Relaxed crystal structures

SrBi2O4 (C2/m), relaxed in r2SCAN+rVV10:
{"group": "C2/m", "cell": {"a": 19.22, "b": 4.328, "c": 5.991, "beta": 93.55}, "sites": [["Sr", "4i", 0.2349, 0, 0.2605], ["Bi", "4i", 0.101, 0, 0.8121], ["Bi", "4i", 0.4248, 0, 0.7258], ["O", "4i", 0.0914, 0, 0.1713], ["O", "4i", 0.2056, 0, 0.8501], ["O", "4i", 0.3267, 0, 0.5764], ["O", "4i", 0.4057, 0, 0.0739]]}
